Relaxed surfaces of O2SeLa2Te2Zn2 (I-4m2)

Miller indices refer to the conventional cell with roughly a = 4.2 Å, c = 24.5 Å. A slab's termination, or an adsorbate's site, needn't be the most stable one. Unless it was free, the lattice is the bulk crystal's, which may come from another functional.

A (1 1 10) slab (12 La, 12 O, 6 Se, 12 Te and 12 Zn atoms), relaxed in r2SCAN:
54
Lattice="5.8772 0 0 0 19.1455 0 0 0 25.8981" pbc="T T F"
Te 1.35 3.025 7.571
Se 1.387 7.149 8.082
La 1.536 15.159 8.406
O 0.14 16.968 8.409
Zn 2.565 5.062 8.504
Te 1.652 11.626 8.512
O 2.859 17.005 8.451
La 1.467 18.778 8.588
Zn 2.455 9.159 8.743
Te 4.38 0.858 9.731
Zn 0.007 3.026 9.775
Se 4.409 5.012 10.091
Zn 0.021 7.003 10.105
O 0.061 14.642 10.123
O 3.021 14.649 10.121
La 4.459 16.629 10.114
La 4.486 12.746 10.215
Te 4.474 9.256 10.438
Te 1.51 17.769 11.71
Se 1.455 2.766 11.892
Zn 3.033 0.835 11.979
Zn 2.899 4.749 12.041
La 1.564 10.514 12.007
O 0.082 12.386 12.035
La 1.544 14.293 12.021
O 3.027 12.405 12.051
Te 1.498 7.001 12.368
Te 4.436 15.504 13.53
O 0.088 10.099 13.847
Zn 0.095 2.524 13.919
La 4.482 8.211 13.877
O 3.021 10.118 13.863
La 4.503 11.99 13.891
Zn 5.838 17.755 13.857
Se 4.393 0.593 14.006
Te 4.448 4.735 14.188
Te 1.536 13.249 15.46
La 1.547 9.759 15.684
La 1.52 5.875 15.784
O 0.082 7.855 15.777
O 3 7.862 15.775
Zn 2.96 15.501 15.793
Se 1.471 17.493 15.807
Zn 2.945 0.333 16.123
Te 1.441 2.501 16.168
Zn 5.394 13.346 17.155
La 4.406 3.726 17.31
O 5.798 5.499 17.447
Te 4.59 10.879 17.386
Zn 5.504 17.442 17.394
O 3.079 5.536 17.489
La 4.475 7.345 17.492
Se 4.326 15.355 17.817
Te 4.288 0.334 18.327

A (001) slab (2 La, 2 O, 1 Se, 2 Te and 2 Zn atoms), relaxed in r2SCAN with the first 3 atoms held:
9
Lattice="4.1558 0 0 0 4.1558 0 0 0 25.9686" pbc="T T F"
Se 0 2.078 10.821
Zn 2.078 2.078 12.179
Te 2.078 0 13.822
Te 2.078 0 7.81
Zn 0 0 9.325
La 0 2.078 15.552
O 0 0 16.903
O 2.078 2.078 16.873
La 2.078 0 17.926

A (101) slab (6 La, 6 O, 3 Se, 6 Te and 6 Zn atoms), relaxed in r2SCAN with the first 9 atoms held:
27
Lattice="4.1558 0 0 -2.0779 12.4492 0 0 0 27.3336" pbc="T T F"
Zn 0 4.019 11.918
Se 2.078 5.358 12.144
La 2.078 10.235 12.97
O 0 11.409 13.169
Te 0 2.052 13.692
Zn 2.078 6.35 14.42
Te 0 7.97 14.694
O 2.078 11.062 15.217
La 0 12.236 15.416
Se 2.078 6.078 8.03
Zn 0 4.902 8.488
La 2.078 11.015 9.034
O 0 11.911 9.132
Te 0 2.644 9.651
Zn 2.078 6.981 10.287
Te 0 8.669 10.476
O 2.078 11.777 11.131
La 2.078 0.56 11.308
Zn 0 3.237 16.077
Se 2.078 4.619 16.177
La 2.078 9.536 17.131
O 0 10.673 17.253
Te 0 1.358 17.876
Zn 2.078 6.096 18.057
Te 0 7.232 19.041
O 2.078 10.65 19.233
La 0 11.625 19.279

A (116) slab (10 La, 10 O, 5 Se, 10 Te and 10 Zn atoms), relaxed in r2SCAN:
45
Lattice="5.8772 0 0 0 15.1124 0 0 0 26.4596" pbc="T T F"
Te 4.549 3.267 7.762
La 1.453 8.251 8.248
Se 4.311 13.994 8.353
Zn 5.358 1.014 8.536
O 0.145 6.611 8.551
O 2.849 6.65 8.568
La 1.527 4.699 8.949
Te 4.389 10.007 8.92
Zn 5.558 12.285 9.375
Te 1.52 1.394 10.169
La 4.443 6.604 10.255
Zn 2.988 14.347 10.394
O 2.983 4.813 10.85
O 0.077 4.835 10.868
Se 1.541 12.355 10.887
Zn 3.035 10.369 11.21
La 4.474 3.036 11.333
Te 1.518 8.252 11.498
Te 4.444 14.801 12.59
La 1.526 4.929 12.744
Zn 0.019 12.634 12.843
O 0.063 3.113 13.23
O 2.994 3.113 13.23
Se 4.449 10.669 13.23
Zn 0.019 8.704 13.616
La 1.526 1.297 13.716
Te 4.444 6.536 13.869
Te 1.518 13.086 14.961
La 4.474 3.189 15.126
Zn 3.035 10.969 15.249
O 0.077 1.391 15.591
O 2.983 1.413 15.61
Se 1.541 8.983 15.573
Zn 2.988 6.991 16.065
La 4.443 14.734 16.205
Te 1.52 4.831 16.29
Zn 5.558 9.052 17.084
La 1.527 1.526 17.51
Te 4.389 11.331 17.54
Zn 5.358 5.211 17.924
O 0.145 14.726 17.909
O 2.849 14.688 17.892
Se 4.311 7.343 18.107
La 1.453 13.087 18.211
Te 4.549 2.958 18.698

A (118) slab (10 La, 10 O, 5 Se, 10 Te and 10 Zn atoms), relaxed in r2SCAN with the first 18 atoms held:
45
Lattice="5.8772 0 0 2.9386 16.9951 0 0 0 25.5506" pbc="T T F"
Zn 5.877 7.446 11.12
Se 4.408 5.449 11.241
Te 4.408 9.649 11.195
Te 4.408 1.249 11.288
Zn 5.877 3.452 11.363
La 7.347 14.806 12.065
O 2.939 12.93 12.303
O 5.877 12.93 12.303
La 7.347 11.054 12.541
Zn 2.939 5.413 13.242
Te 1.469 7.616 13.317
Se 1.469 3.416 13.364
Te 4.408 16.212 13.411
Zn 2.939 1.419 13.486
La 4.408 12.774 14.187
O 2.939 10.898 14.425
O 5.877 10.898 14.425
La 4.408 9.022 14.663
O 3.005 0.014 8.148
O 5.743 0.058 8.186
La 4.33 1.727 8.156
La 7.351 15.158 8.386
Te 7.47 11.787 8.792
Te 1.389 3.369 8.955
Se 1.305 7.441 9.001
Zn 2.483 9.452 9.454
Zn 2.546 5.571 9.75
La 4.386 16.851 9.946
O 2.961 14.94 10.11
O 5.864 14.925 10.105
La 4.412 13.027 10.487
Se 4.407 1.486 15.423
Te 4.338 5.633 15.398
Te 7.365 14.258 15.469
Zn 5.854 3.512 15.57
Zn 2.882 16.466 15.726
La 7.352 10.677 16.329
O 2.81 8.745 16.354
O 5.976 8.781 16.379
La 1.426 7.058 16.552
Zn 2.541 1.608 17.005
Zn 5.304 14.488 17.191
Te 4.518 12.139 17.624
Te 1.323 3.704 17.742
Se 4.324 16.597 17.658

A (102) slab (12 La, 12 O, 6 Se, 12 Te and 12 Zn atoms), relaxed in r2SCAN with the first 20 atoms held:
54
Lattice="4.1558 0 0 0 25.918 0 0 0 27.4056" pbc="T T F"
Te 2.078 21.615 11.713
Te 0 2.304 11.756
La 2.078 10.499 12.337
Zn 2.078 16.82 12.283
O 0 11.626 12.719
Se 0 18.106 12.719
O 0 24.585 12.719
La 2.078 25.713 13.1
Zn 2.078 6.433 13.154
Te 0 7.989 13.681
Te 2.078 14.597 13.724
Zn 0 3.194 14.251
La 0 22.791 14.305
Se 2.078 4.48 14.687
O 2.078 10.96 14.687
O 2.078 23.919 14.687
La 0 12.087 15.069
Zn 0 18.726 15.122
Te 2.078 20.282 15.649
Te 0 0.972 15.693
Te 0 3.392 7.732
La 2.078 12.029 8.563
O 0 12.817 8.829
Se 0 19.474 8.821
O 0 25.872 8.89
La 2.078 1.166 9.121
Zn 2.078 18.249 9.073
Te 0 9.256 9.307
Zn 2.078 7.722 9.714
Te 2.078 15.805 9.819
Zn 0 4.373 10.021
La 0 24.219 10.362
Se 2.078 5.666 10.798
O 2.078 12.299 10.76
O 2.078 25.222 10.781
La 0 13.529 11.192
Zn 0 20.046 11.188
Zn 2.078 15.397 16.302
La 2.078 9.101 16.356
O 0 10.285 16.623
Se 0 16.768 16.601
O 0 23.333 16.667
La 2.078 24.422 16.946
Zn 2.078 5.348 17.106
Zn 0 2.621 17.726
Te 2.078 13.263 17.732
Te 0 6.78 17.804
La 0 21.615 18.267
O 2.078 22.685 18.514
Se 2.078 3.341 18.637
O 2.078 9.941 18.578
Zn 0 18.032 18.631
La 0 10.851 18.784
Te 2.078 19.039 19.767
